Crystal record: Ba5RaAs3I3 (Cm)

This crystal was built from Ra2AsI (R-3m; itself a constructed crystal) by replacing 83.3% of the Ra by Ba in an ordered pattern.

We optimised the atoms and lattice with plane-wave HSE06 in our DFT code, keeping the symmetry. We then ran r2SCAN+SOC (our DFT code) on the result. For comparison we relaxed it with r2SCAN (our DFT code).

Computing times, on virtual CPUs of a shared AMD EPYC server
Method | k-points | One run
HSE06 (our DFT code) | 2×2×2 | 89 s on 2 CPUs
r2SCAN (our DFT code) | 4×4×3 | 1.9 min on 2 CPUs
r2SCAN+SOC (our DFT code) | 4×4×3 | 3.1 min on 6 CPUs
N12-SX (VASP) | 2×2×2 | not given
One run is the wall time to compute the 12-atom cell from scratch, at fixed geometry with those k-points, plus any analysis of its bands, orbitals and charges, which differs between methods. Semilocal runs correct the energies, forces and stresses of HSE06 (our DFT code) for a coarse k-mesh, and a single run's time leaves them out.

The formation energy's elemental references include the I2 molecule. The HSE06 k-mesh is coarse, which can put its gap about 0.05 eV off.

{"space_group": "Cm (No. 8)", "abc_angstrom": [8.419, 14.582, 8.841], "angles": [90, 108.52, 90], "sites": [["As", "4b", 0.3308, 0.3316, 0.9976], ["As", "2a", 0.3358, 0, 0.9973], ["I", "4b", 0.3373, 0.1697, 0.5027], ["I", "2a", 0.8281, 0, 0.5024], ["Ba", "4b", 0.0665, 0.3332, 0.1995], ["Ra", "2a", 0.0695, 0, 0.2082], ["Ba", "4b", 0.0988, 0.1661, 0.7975], ["Ba", "2a", 0.5999, 0, 0.7975]]}

Ba has 3 As at 3.25 to 3.28 and 3 I at 3.70 to 3.77 Å; Ra has 3 As at 3.34 and 3 I at 3.78 Å.

Band gap (eV): HSE06 gives 1.90, r2SCAN gives 1.52, r2SCAN+SOC gives 1.49
Formation energy (eV/atom): HSE06 gives −1.691, r2SCAN gives −1.799
Volume per atom (Å³): HSE06 gives 42.89, r2SCAN gives 42.91

In HSE06 the gap is direct in this ordered cell.

At 0 K, HSE06 finds no imaginary vibration at the zone centre.